Relaxed structures: P21/m Ir4Si5(001) on R32 Ni3Se2(10-11)

5 cells of Ir4Si5(001) on 6 of Ni3Se2(10-11), with [100] along [10-1-2]; the film is strained by +0.0% and −1.0% in the plane and +0.4% along its normal. The learned potential PET-MAD placed the film on the substrate, for up to three pairs of terminations. DFT then relaxed up to 6 Å on each side of the interface, with the rest of the substrate held and the rest of the film rigid, and the same atoms of each slab alone.

The interface (40 Ir, 54 Ni, 36 Se and 50 Si atoms), relaxed in r2SCAN+rVV10:
180
Lattice="4.1416 4.1897 0 -12.7148 12.569 0 0 0 38.4" pbc="T T F"
Se -3.285 5.054 7.431
Se 0.905 5.054 7.431
Se -7.524 9.243 7.431
Se -3.334 9.243 7.431
Se -11.762 13.433 7.431
Se -7.572 13.433 7.431
Ni 0.007 2.937 7.741
Ni -4.231 7.127 7.741
Ni -0.041 7.127 7.741
Ni -8.469 11.316 7.741
Ni -4.279 11.316 7.741
Ni -8.517 15.506 7.741
Ni -1.185 5.084 8.578
Ni 3.005 5.084 8.578
Ni -5.424 9.273 8.578
Ni -1.234 9.273 8.578
Ni -9.662 13.463 8.578
Ni -5.472 13.463 8.578
Se -1.207 3.002 9.696
Ni -3.263 4.16 9.671
Ni 0.927 4.16 9.671
Se -5.445 7.192 9.696
Se -1.255 7.192 9.696
Ni -7.501 8.35 9.671
Ni -3.311 8.35 9.671
Se -9.683 11.381 9.696
Se -5.493 11.381 9.696
Ni -11.739 12.54 9.671
Ni -7.549 12.54 9.671
Se -9.732 15.571 9.696
Se 1.015 1.037 11.721
Ni -0.092 3.101 11.749
Se -3.223 5.226 11.721
Se 0.967 5.226 11.721
Ni -4.331 7.29 11.749
Ni -0.141 7.29 11.749
Se -7.461 9.416 11.721
Se -3.271 9.416 11.721
Ni -8.569 11.48 11.749
Ni -4.379 11.48 11.749
Se -7.51 13.606 11.721
Ni -8.617 15.67 11.749
Ni -1.145 5.178 12.791
Ni 3.045 5.178 12.791
Ni -5.384 9.367 12.791
Ni -1.194 9.367 12.791
Ni -9.622 13.557 12.791
Ni -5.432 13.557 12.791
Ni -3.248 4.145 13.838
Ni 0.946 4.163 13.833
Se -5.399 7.258 13.843
Se -1.247 7.261 13.808
Ni -7.488 8.323 13.774
Ni -3.286 8.367 13.81
Se -5.491 11.449 13.824
Se -9.666 11.459 13.83
Ni -7.546 12.566 13.831
Se -1.113 3.055 13.933
Se 3.004 3.056 13.874
Ni -11.767 12.501 13.851
Se 0.93 5.304 15.838
Se -7.495 9.412 15.811
Ni -4.352 11.471 15.819
Ni -4.252 7.33 15.876
Ni -0.206 7.316 15.866
Se -3.2 9.419 15.899
Ni -8.532 11.5 15.856
Se -7.504 13.634 15.948
Se -3.32 5.197 15.959
Se -11.676 13.377 16.039
Ni 0.214 3.046 16.09
Ni -8.703 15.616 16.061
Ni -1.159 5.089 16.825
Ni -5.366 9.408 16.792
Ni -5.432 13.532 17.056
Ni -9.538 13.539 17.155
Ni -1.227 9.339 17.409
Se 2.225 3.119 17.536
Ni -0.766 0.956 17.584
Se -5.185 7.427 17.942
Ni -7.38 8.216 17.882
Se -5.357 11.395 17.933
Se -1.052 7.06 17.958
Se -9.132 11.407 18.029
Se -1.081 3.231 18.151
Ni -3.238 4.735 18.829
Ni -11.069 12.431 18.796
Ni -7.266 12.51 18.778
Ni -3.045 7.69 19.007
Ni 1.666 4.658 19.401
Si 1.032 6.829 19.736
Si 3.831 4.42 19.844
Si -1.393 9.313 19.761
Si -6.372 14.315 19.764
Si -3.745 11.911 19.996
Si -9.892 13.475 20.511
Si 0.233 3.325 20.597
Si -2.24 5.909 20.555
Si -4.711 8.365 20.618
Si -7.254 10.966 20.645
Ir -11.415 11.803 21.334
Ir -7.73 13.14 21.346
Ir -1.338 1.759 21.392
Ir 2.471 3.025 21.368
Ir -3.814 4.297 21.379
Ir -0.068 5.513 21.363
Ir -6.263 6.73 21.395
Ir -8.904 9.383 21.37
Ir -5.09 10.532 21.407
Ir -2.549 8.058 21.477
Si 0.894 1.424 22.366
Si -1.646 3.961 22.373
Si -4.103 6.469 22.42
Si -6.704 8.948 22.378
Si -9.241 11.552 22.37
Si 1.7 4.781 23.232
Si -0.811 7.316 23.189
Si -3.356 9.813 23.221
Si -5.903 12.344 23.178
Si -8.453 14.863 23.158
Ir -0.851 2.2 24.131
Ir 2.082 2.602 24.117
Ir -3.382 4.71 24.139
Ir -0.48 5.135 24.12
Ir -5.939 7.241 24.147
Ir -8.467 9.746 24.133
Ir -5.556 10.161 24.137
Ir -11.025 12.266 24.112
Ir -8.089 12.694 24.113
Ir -2.989 7.635 24.174
Si 3.658 4.21 25.011
Si 1.113 6.726 25.021
Si -1.417 9.255 25.027
Si -3.978 11.763 25.012
Si -6.505 14.283 25.009
Si 0.368 3.428 25.813
Si -2.175 5.942 25.813
Si -4.718 8.456 25.813
Si -7.261 10.969 25.813
Si -9.804 13.483 25.813
Ir -1.237 1.806 26.928
Ir 2.55 3.097 26.885
Ir -3.78 4.32 26.928
Ir 0.007 5.611 26.885
Ir -6.323 6.834 26.928
Ir -2.536 8.125 26.885
Ir -8.866 9.347 26.928
Ir -5.079 10.639 26.885
Ir -11.409 11.861 26.928
Ir -7.622 13.152 26.885
Si 0.969 1.494 27.506
Si -1.574 4.008 27.506
Si -4.117 6.522 27.506
Si -6.66 9.035 27.506
Si -9.203 11.549 27.506
Si 1.593 4.669 28.527
Si -0.95 7.183 28.527
Si -3.493 9.697 28.527
Si -6.036 12.211 28.527
Si -8.579 14.725 28.527
Si -0.679 2.369 29.27
Si -3.222 4.883 29.27
Si -5.765 7.396 29.27
Si -8.308 9.91 29.27
Si -10.851 12.424 29.27
Ir 1.68 2.213 29.622
Ir -0.863 4.727 29.622
Ir -3.406 7.24 29.622
Ir -5.949 9.754 29.622
Ir -8.492 12.268 29.622
Ir 2.163 5.246 30.692
Ir -0.38 7.76 30.692
Ir -2.923 10.274 30.692
Ir -5.466 12.787 30.692
Ir -8.009 15.301 30.692
Si 0.311 0.827 31.061
Si -2.232 3.341 31.061
Si -4.775 5.855 31.061
Si -7.318 8.369 31.061
Si -9.861 10.882 31.061

The strained slab of P21/m Ir4Si5(001) alone (40 Ir and 50 Si atoms), relaxed in r2SCAN+rVV10:
90
Lattice="4.1416 4.1897 0 -12.7148 12.569 0 0 0 25.6" pbc="T T F"
Si 3.693 4.255 7.258
Si 1.151 6.772 7.265
Si -1.394 9.283 7.258
Si -3.935 11.798 7.263
Si -6.479 14.312 7.262
Si 0.257 3.322 8.07
Si -2.287 5.837 8.07
Si -4.83 8.35 8.069
Si -7.372 10.864 8.07
Si -9.916 13.378 8.069
Ir -1.335 1.71 8.682
Ir 2.42 2.968 8.738
Ir -3.881 4.227 8.682
Ir -0.124 5.481 8.738
Ir -6.422 6.738 8.682
Ir -2.666 7.996 8.738
Ir -8.965 9.253 8.683
Ir -5.209 10.509 8.738
Ir -11.509 11.768 8.682
Ir -7.753 13.023 8.738
Si 0.852 1.381 9.787
Si -1.693 3.894 9.787
Si -4.235 6.409 9.787
Si -6.778 8.922 9.787
Si -9.322 11.436 9.787
Si 1.669 4.751 10.552
Si -0.875 7.265 10.552
Si -3.417 9.778 10.552
Si -5.961 12.292 10.552
Si -8.503 14.806 10.552
Ir -0.896 2.157 11.481
Ir 2.03 2.573 11.486
Ir -3.439 4.67 11.481
Ir -0.513 5.087 11.486
Ir -5.982 7.184 11.481
Ir -3.056 7.601 11.486
Ir -8.525 9.698 11.481
Ir -5.599 10.115 11.486
Ir -11.068 12.212 11.481
Ir -8.142 12.629 11.486
Si 3.608 4.17 12.381
Si 1.065 6.684 12.381
Si -1.478 9.197 12.381
Si -4.021 11.711 12.381
Si -6.564 14.225 12.381
Si 0.314 3.38 13.166
Si -2.229 5.894 13.166
Si -4.772 8.408 13.166
Si -7.315 10.922 13.166
Si -9.858 13.435 13.166
Ir 2.496 3.05 14.238
Ir -0.047 5.564 14.238
Ir -2.59 8.077 14.238
Ir -5.133 10.591 14.238
Ir -7.676 13.105 14.238
Ir -1.29 1.758 14.281
Ir -3.833 4.272 14.281
Ir -6.376 6.786 14.281
Ir -8.919 9.3 14.281
Ir -11.462 11.814 14.281
Si 0.915 1.446 14.86
Si -1.628 3.96 14.86
Si -4.17 6.474 14.86
Si -6.714 8.988 14.86
Si -9.257 11.502 14.86
Si 1.54 4.622 15.88
Si -1.003 7.136 15.88
Si -3.546 9.649 15.88
Si -6.089 12.163 15.88
Si -8.632 14.677 15.88
Si -0.733 2.321 16.623
Si -3.276 4.835 16.623
Si -5.818 7.349 16.623
Si -8.361 9.863 16.623
Si -10.904 12.377 16.623
Ir 1.626 2.165 16.976
Ir -0.917 4.679 16.976
Ir -3.46 7.193 16.976
Ir -6.003 9.707 16.976
Ir -8.546 12.22 16.976
Ir 2.109 5.198 18.045
Ir -0.434 7.712 18.045
Ir -2.977 10.226 18.045
Ir -5.52 12.74 18.045
Ir -8.063 15.254 18.045
Si 0.258 0.78 18.414
Si -2.286 3.293 18.414
Si -4.828 5.807 18.414
Si -7.371 8.321 18.414
Si -9.914 10.835 18.414

The interface (40 Ir, 54 Ni, 36 Se and 50 Si atoms), relaxed in r2SCAN+rVV10:
180
Lattice="4.1416 4.1897 0 -12.7148 12.569 0 0 0 38.4" pbc="T T F"
Se -3.285 5.054 7.582
Se 0.905 5.054 7.582
Se -7.524 9.243 7.582
Se -3.334 9.243 7.582
Se -11.762 13.433 7.582
Se -7.572 13.433 7.582
Ni 0.007 2.937 7.891
Ni -4.231 7.127 7.891
Ni -0.041 7.127 7.891
Ni -8.469 11.316 7.891
Ni -4.279 11.316 7.891
Ni -8.517 15.506 7.891
Ni -1.185 5.084 8.728
Ni 3.005 5.084 8.728
Ni -5.424 9.273 8.728
Ni -1.234 9.273 8.728
Ni -9.662 13.463 8.728
Ni -5.472 13.463 8.728
Se -1.207 3.002 9.847
Ni -3.263 4.16 9.821
Ni 0.927 4.16 9.821
Se -5.445 7.192 9.847
Se -1.255 7.192 9.847
Ni -7.501 8.35 9.821
Ni -3.311 8.35 9.821
Se -9.683 11.381 9.847
Se -5.493 11.381 9.847
Ni -11.739 12.54 9.821
Ni -7.549 12.54 9.821
Se -9.732 15.571 9.847
Se 1.015 1.037 11.871
Ni -0.092 3.101 11.9
Se -3.223 5.226 11.871
Se 0.967 5.226 11.871
Ni -4.331 7.29 11.9
Ni -0.141 7.29 11.9
Se -7.461 9.416 11.871
Se -3.271 9.416 11.871
Ni -8.569 11.48 11.9
Ni -4.379 11.48 11.9
Se -7.51 13.606 11.871
Ni -8.617 15.67 11.9
Ni -1.145 5.178 12.942
Ni 3.045 5.178 12.942
Ni -5.384 9.367 12.942
Ni -1.194 9.367 12.942
Ni -9.622 13.557 12.942
Ni -5.432 13.557 12.942
Ni -3.278 8.346 13.946
Se -1.189 3.069 13.977
Se 3.033 3.074 14.034
Ni -3.255 4.148 13.989
Ni 0.93 4.165 13.964
Se -5.39 7.259 14.005
Se -1.202 7.252 14.043
Ni -7.482 8.354 13.974
Se -9.636 11.455 14.009
Se -5.441 11.456 14.025
Ni -11.711 12.538 13.973
Ni -7.534 12.538 13.989
Ni -0.063 3.089 16.001
Ni -4.202 7.286 16.003
Se -7.436 9.47 16.032
Se -3.212 9.467 15.996
Se -11.617 13.653 16.039
Se -3.153 5.166 16.108
Se 0.914 5.189 16.101
Ni -8.53 11.53 16.112
Ni -4.32 11.535 16.101
Se -7.476 13.592 16.097
Ni -8.537 15.681 16.094
Ni -0.102 7.286 16.172
Ni 3.039 5.099 16.986
Ni -5.226 5.195 17.132
Ni -5.34 9.453 17.086
Ni -5.364 13.56 17.151
Ni -1.121 5.114 17.394
Ni -9.468 13.698 17.396
Se -1.067 2.913 18.035
Se -5.379 7.344 17.999
Se -9.875 11.5 17.954
Ni -3.195 8.453 18.067
Ni -11.811 12.633 18.209
Se -1.23 7.255 18.263
Ni -7.476 8.39 18.292
Se -5.36 11.464 18.277
Se 3.027 3.212 18.384
Ni -3.328 4.017 18.641
Ni 0.865 5.63 19.05
Ni -6.898 13.073 19.045
Ir 0.368 2.961 20.113
Ir -9.473 12.815 20.088
Ir -1.74 5.313 20.196
Ir -4.426 7.809 20.219
Ir -7.089 10.32 20.172
Si -4.159 5.381 20.312
Si -9.553 10.185 20.312
Si -11.903 13.145 20.345
Si -2.092 2.807 20.414
Si -6.899 7.972 20.424
Si -2.21 7.575 21.15
Si -9.858 15.096 21.051
Si 0.455 5.16 21.2
Si -4.759 10.051 21.181
Si -7.254 12.662 21.177
Si -0.295 1.963 22.139
Si -10.405 11.945 22.079
Si -2.722 4.477 22.191
Si -5.348 6.911 22.162
Si -7.907 9.493 22.183
Ir -8.491 16.483 22.512
Ir -0.826 8.906 22.591
Ir -3.428 11.443 22.631
Ir -5.966 13.962 22.736
Ir 1.352 3.497 22.785
Ir 1.676 6.458 22.774
Ir -6.309 11.068 22.833
Ir -8.879 13.588 22.798
Ir -1.192 6.065 22.864
Ir -3.756 8.523 22.855
Si -11.065 13.87 23.841
Si -0.833 3.862 23.884
Si -3.409 6.35 23.875
Si -5.956 8.866 23.863
Si -8.515 11.404 23.862
Si 2.43 4.632 24.633
Si -2.657 9.664 24.647
Si -5.202 12.18 24.646
Si -7.753 14.695 24.632
Si -0.111 7.163 24.673
Ir -2.083 2.619 25.522
Ir 0.845 3.038 25.543
Ir -4.626 5.133 25.522
Ir -1.698 5.552 25.543
Ir -7.169 7.646 25.522
Ir -4.241 8.066 25.543
Ir -9.712 10.16 25.522
Ir -6.784 10.58 25.543
Ir -12.255 12.674 25.522
Ir -9.327 13.094 25.543
Si 0.488 5.219 26.452
Si -2.055 7.733 26.452
Si -4.598 10.247 26.452
Si -7.141 12.761 26.452
Si -9.683 15.274 26.452
Si -0.369 1.811 27.245
Si -2.912 4.325 27.245
Si -5.455 6.839 27.245
Si -7.998 9.352 27.245
Si -10.541 11.866 27.245
Ir 1.264 3.463 28.298
Ir -1.279 5.977 28.298
Ir 1.596 6.346 28.273
Ir -3.822 8.491 28.298
Ir -0.947 8.859 28.273
Ir -6.365 11.005 28.298
Ir -3.49 11.373 28.273
Ir -8.908 13.518 28.298
Ir -6.033 13.887 28.273
Ir -8.576 16.401 28.273
Si -0.93 3.787 28.883
Si -3.473 6.3 28.883
Si -6.016 8.814 28.883
Si -8.559 11.328 28.883
Si -11.102 13.842 28.883
Si 2.491 4.698 30.07
Si -0.052 7.212 30.07
Si -2.595 9.726 30.07
Si -5.138 12.24 30.07
Si -7.681 14.754 30.07
Si 0.711 2.897 30.768
Ir -1.675 3.03 30.842
Si -1.832 5.411 30.768
Ir -4.218 5.544 30.842
Si -4.375 7.925 30.768
Ir -6.761 8.058 30.842
Si -6.918 10.439 30.768
Ir -9.304 10.571 30.842
Si -9.461 12.953 30.768
Ir -11.847 13.085 30.842

The strained slab of P21/m Ir4Si5(001) alone (40 Ir and 50 Si atoms), relaxed in r2SCAN+rVV10:
90
Lattice="4.1416 4.1897 0 -12.7148 12.569 0 0 0 24" pbc="T T F"
Ir 0.591 2.684 6.683
Ir -2.023 5.281 6.681
Ir -4.537 7.748 6.683
Ir -7.066 10.278 6.684
Ir -9.691 12.843 6.683
Si -1.741 2.957 6.812
Si -4.403 5.374 6.803
Si -6.886 7.917 6.818
Si -9.396 10.517 6.811
Si -12.081 12.864 6.772
Si -9.735 15.239 7.442
Si 0.34 5.061 7.535
Si -2.139 7.663 7.474
Si -4.688 10.131 7.499
Si -7.309 12.633 7.542
Si -0.245 1.905 8.633
Si -2.81 4.446 8.634
Si -5.338 6.947 8.642
Si -7.89 9.465 8.635
Si -10.462 12 8.635
Ir 1.675 6.42 9.107
Ir -5.965 13.972 9.106
Ir -0.872 8.93 9.173
Ir -3.413 11.449 9.15
Ir -8.519 16.469 9.204
Ir 1.342 3.515 9.306
Ir -1.229 6.061 9.306
Ir -3.753 8.562 9.305
Ir -6.287 11.063 9.306
Ir -8.864 13.605 9.303
Si -0.861 3.857 10.302
Si -3.414 6.37 10.319
Si -5.952 8.876 10.314
Si -8.497 11.406 10.304
Si -11.05 13.903 10.322
Si 2.418 4.645 11.106
Si -0.117 7.153 11.104
Si -2.664 9.669 11.111
Si -5.209 12.184 11.107
Si -7.748 14.691 11.108
Ir -2.087 2.623 11.993
Ir 0.841 3.042 12.014
Ir -4.63 5.137 11.993
Ir -1.702 5.556 12.014
Ir -7.172 7.651 11.993
Ir -4.245 8.07 12.014
Ir -9.715 10.164 11.993
Ir -6.788 10.584 12.014
Ir -12.258 12.678 11.993
Ir -9.33 13.098 12.014
Si 0.485 5.223 12.923
Si -2.058 7.737 12.923
Si -4.601 10.251 12.923
Si -7.144 12.765 12.923
Si -9.687 15.278 12.923
Si -0.372 1.815 13.716
Si -2.915 4.329 13.716
Si -5.458 6.843 13.716
Si -8.001 9.357 13.716
Si -10.544 11.87 13.716
Ir 1.592 6.35 14.744
Ir -0.951 8.864 14.744
Ir -3.494 11.377 14.744
Ir -6.037 13.891 14.744
Ir -8.58 16.405 14.744
Ir 1.26 3.467 14.769
Ir -1.283 5.981 14.769
Ir -3.825 8.495 14.769
Ir -6.368 11.009 14.769
Ir -8.911 13.523 14.769
Si -0.933 3.791 15.354
Si -3.476 6.304 15.354
Si -6.019 8.818 15.354
Si -8.562 11.332 15.354
Si -11.105 13.846 15.354
Si 2.488 4.702 16.541
Si -0.055 7.216 16.541
Si -2.598 9.73 16.541
Si -5.141 12.244 16.541
Si -7.684 14.758 16.541
Si 0.708 2.901 17.239
Si -1.835 5.415 17.239
Si -4.378 7.929 17.239
Si -6.921 10.443 17.239
Si -9.464 12.957 17.239
Ir -1.678 3.034 17.314
Ir -4.221 5.548 17.314
Ir -6.764 8.062 17.314
Ir -9.307 10.575 17.314
Ir -11.85 13.089 17.314

The interface (40 Ir, 54 Ni, 36 Se and 50 Si atoms), relaxed in r2SCAN+rVV10:
180
Lattice="4.1416 4.1897 0 -12.7148 12.569 0 0 0 38.4" pbc="T T F"
Se -3.285 5.054 7.349
Se 0.905 5.054 7.349
Se -7.524 9.243 7.349
Se -3.334 9.243 7.349
Se -11.762 13.433 7.349
Se -7.572 13.433 7.349
Ni 0.007 2.937 7.658
Ni -4.231 7.127 7.658
Ni -0.041 7.127 7.658
Ni -8.469 11.316 7.658
Ni -4.279 11.316 7.658
Ni -8.517 15.506 7.658
Ni -1.185 5.084 8.495
Ni 3.005 5.084 8.495
Ni -5.424 9.273 8.495
Ni -1.234 9.273 8.495
Ni -9.662 13.463 8.495
Ni -5.472 13.463 8.495
Se -1.207 3.002 9.614
Ni -3.263 4.16 9.588
Ni 0.927 4.16 9.588
Se -5.445 7.192 9.614
Se -1.255 7.192 9.614
Ni -7.501 8.35 9.588
Ni -3.311 8.35 9.588
Se -9.683 11.381 9.614
Se -5.493 11.381 9.614
Ni -11.739 12.54 9.588
Ni -7.549 12.54 9.588
Se -9.732 15.571 9.614
Se 1.015 1.037 11.639
Se -3.223 5.226 11.639
Se 0.967 5.226 11.639
Se -7.461 9.416 11.639
Se -3.271 9.416 11.639
Se -7.51 13.606 11.639
Ni -0.092 3.101 11.667
Ni -4.331 7.29 11.667
Ni -0.141 7.29 11.667
Ni -8.569 11.48 11.667
Ni -4.379 11.48 11.667
Ni -8.617 15.67 11.667
Ni -1.145 5.178 12.709
Ni 3.045 5.178 12.709
Ni -5.384 9.367 12.709
Ni -1.194 9.367 12.709
Ni -9.622 13.557 12.709
Ni -5.432 13.557 12.709
Ni 0.935 4.137 13.714
Ni -3.233 4.174 13.723
Ni -3.313 8.338 13.735
Se -1.179 3.062 13.758
Se 3.036 3.071 13.777
Se -5.416 7.262 13.784
Se -1.218 7.269 13.755
Ni -7.464 8.379 13.776
Se -9.63 11.449 13.806
Se -5.421 11.458 13.813
Ni -11.702 12.546 13.756
Ni -7.534 12.522 13.759
Se 0.938 5.249 15.746
Ni -0.091 3.149 15.808
Se -3.149 5.299 15.763
Ni -0.058 7.344 15.787
Se -3.234 9.367 15.838
Ni -8.568 15.72 15.825
Se 1.069 1.09 15.868
Ni -4.315 7.298 15.859
Se -7.321 9.455 15.932
Ni -8.529 11.489 15.906
Ni -4.237 11.5 15.856
Se -7.518 13.59 15.873
Ni 3.017 5.272 16.791
Ni -1.109 9.364 16.804
Ni -5.38 13.573 16.834
Ni -1.143 5.295 17.002
Ni -9.562 13.634 17.173
Ni -5.086 9.318 17.398
Se -1.307 3.099 17.85
Se 3.098 3.275 17.873
Ni 0.879 4.157 17.909
Ni -2.964 8.036 17.854
Se -9.749 11.372 17.943
Se -0.692 7.44 18.001
Ni -7.312 8.396 18.027
Se -5.204 11.604 17.96
Ni -11.679 12.619 17.991
Se -5.301 7.074 18.097
Ni -7.488 12.539 18.063
Ni -2.979 4.44 18.842
Si -3.457 9.067 19.715
Si -8.485 13.9 19.665
Si -1.47 5.977 19.899
Si 1.545 3.634 19.974
Si -6.455 11.044 19.971
Ir -3.719 6.681 20.127
Ir -0.777 3.748 20.198
Ir -5.78 8.812 20.159
Ir -8.691 11.572 20.211
Ir -10.816 13.875 20.191
Ir 0.069 7.432 21.127
Ir 2.809 5.105 21.336
Ir -2.205 10.222 21.326
Ir -4.969 12.526 21.262
Ir -7.249 15.161 21.284
Si -2.191 7.792 21.636
Si 0.425 5.188 21.662
Si -4.613 10.252 21.672
Si -7.26 12.787 21.693
Si -9.609 15.297 21.669
Si -1.363 3.395 22.43
Si -3.938 5.944 22.375
Si -6.445 8.44 22.392
Si -9.011 10.95 22.441
Si -11.508 13.463 22.373
Si 2.143 4.416 23.435
Si -0.4 6.95 23.357
Si -2.935 9.461 23.43
Si -5.495 11.964 23.422
Si -8 14.488 23.422
Ir -0.39 1.823 24.035
Ir -2.967 4.368 23.979
Ir -0.06 4.755 24.018
Ir -2.599 7.261 23.989
Ir -8.032 9.373 24.006
Ir -5.138 9.768 24.008
Ir -10.594 11.907 24.046
Ir -7.691 12.289 24.033
Ir -10.206 14.792 24
Ir -5.503 6.865 24.052
Si 1.533 6.35 25.128
Si -1.01 8.863 25.128
Si -3.553 11.377 25.128
Si -6.096 13.891 25.128
Si -8.639 16.405 25.128
Si 0.689 2.939 25.892
Si -1.854 5.453 25.892
Si -4.397 7.967 25.892
Si -6.94 10.481 25.892
Si -9.483 12.995 25.892
Ir -0.897 1.34 26.782
Ir -3.44 3.854 26.782
Ir 0.323 5.117 26.801
Ir -5.982 6.368 26.782
Ir -2.22 7.63 26.801
Ir -8.525 8.882 26.782
Ir -4.762 10.144 26.801
Ir -11.068 11.396 26.782
Ir -7.305 12.658 26.801
Ir -9.848 15.172 26.801
Si -1.255 3.518 27.726
Si -3.798 6.032 27.726
Si -6.341 8.545 27.726
Si -8.884 11.059 27.726
Si -11.427 13.573 27.726
Si 2.056 4.328 28.509
Si -0.487 6.842 28.509
Si -3.03 9.355 28.509
Si -5.573 11.869 28.509
Si -8.116 14.383 28.509
Ir -0.484 1.755 29.529
Ir -3.027 4.269 29.529
Ir -5.57 6.783 29.529
Ir -8.113 9.297 29.529
Ir -10.656 11.811 29.529
Ir -0.119 4.673 29.591
Ir -2.662 7.187 29.591
Ir -5.205 9.7 29.591
Ir -7.748 12.214 29.591
Ir -10.291 14.728 29.591
Si 1.479 6.285 30.197
Si -1.064 8.799 30.197
Si -3.607 11.312 30.197
Si -6.149 13.826 30.197
Si -8.692 16.34 30.197
Si 0.752 3.008 31.092
Si -1.791 5.522 31.092
Si -4.334 8.036 31.092
Si -6.877 10.549 31.092
Si -9.42 13.063 31.092

The strained slab of P21/m Ir4Si5(001) alone (40 Ir and 50 Si atoms), relaxed in r2SCAN+rVV10:
90
Lattice="4.1416 4.1897 0 -12.7148 12.569 0 0 0 25.6" pbc="T T F"
Si 1.689 3.96 7.083
Si -5.94 11.504 7.08
Si -1.09 6.153 7.257
Si -3.737 8.714 7.272
Si -8.955 13.54 7.381
Ir 1.544 1.683 7.616
Ir -0.605 3.876 7.587
Ir -3.364 6.448 7.598
Ir -6.012 9.212 7.588
Ir -8.216 11.333 7.615
Ir 2.96 5.213 8.682
Ir 0.236 7.628 8.681
Ir -2.267 10.076 8.68
Ir -4.699 12.784 8.681
Ir -7.447 15.065 8.659
Si 0.562 5.294 9.019
Si -2.095 7.753 9.034
Si -4.598 10.387 9.018
Si -7.093 12.787 9.024
Si -9.728 15.389 9.025
Si -1.366 3.416 9.731
Si -6.45 8.438 9.733
Si -3.948 5.886 9.789
Si -9.01 10.949 9.769
Si -11.542 13.452 9.772
Si 2.163 4.439 10.785
Si -0.404 6.928 10.797
Si -2.949 9.439 10.797
Si -5.466 11.98 10.784
Si -8.036 14.466 10.793
Ir -0.419 1.846 11.418
Ir -2.94 4.327 11.393
Ir -0.043 4.738 11.352
Ir -5.518 6.875 11.391
Ir -2.607 7.241 11.365
Ir -8.031 9.37 11.418
Ir -5.142 9.777 11.353
Ir -10.582 11.89 11.378
Ir -7.672 12.276 11.363
Ir -10.23 14.804 11.363
Si 1.535 6.348 12.495
Si -1.008 8.862 12.495
Si -3.551 11.376 12.495
Si -6.094 13.889 12.495
Si -8.637 16.403 12.495
Si 0.691 2.938 13.259
Si -1.852 5.452 13.259
Si -4.395 7.965 13.259
Si -6.938 10.479 13.259
Si -9.481 12.993 13.259
Ir -0.895 1.339 14.149
Ir -3.438 3.852 14.149
Ir -5.981 6.366 14.149
Ir -8.524 8.88 14.149
Ir -11.066 11.394 14.149
Ir 0.325 5.115 14.168
Ir -2.218 7.629 14.168
Ir -4.761 10.143 14.168
Ir -7.304 12.656 14.168
Ir -9.846 15.17 14.168
Si -1.253 3.516 15.093
Si -3.796 6.03 15.093
Si -6.339 8.544 15.093
Si -8.882 11.057 15.093
Si -11.425 13.571 15.093
Si 2.058 4.326 15.876
Si -0.486 6.84 15.876
Si -3.028 9.354 15.876
Si -5.571 11.867 15.876
Si -8.114 14.381 15.876
Ir -0.482 1.754 16.896
Ir -3.025 4.268 16.896
Ir -5.568 6.781 16.896
Ir -8.111 9.295 16.896
Ir -10.654 11.809 16.896
Ir -0.117 4.671 16.958
Ir -2.66 7.185 16.958
Ir -5.203 9.699 16.958
Ir -7.746 12.213 16.958
Ir -10.289 14.726 16.958
Si 1.481 6.283 17.564
Si -1.062 8.797 17.564
Si -3.605 11.311 17.564
Si -6.147 13.825 17.564
Si -8.691 16.338 17.564
Si 0.754 3.006 18.459
Si -1.789 5.52 18.459
Si -4.332 8.034 18.459
Si -6.875 10.548 18.459
Si -9.418 13.062 18.459
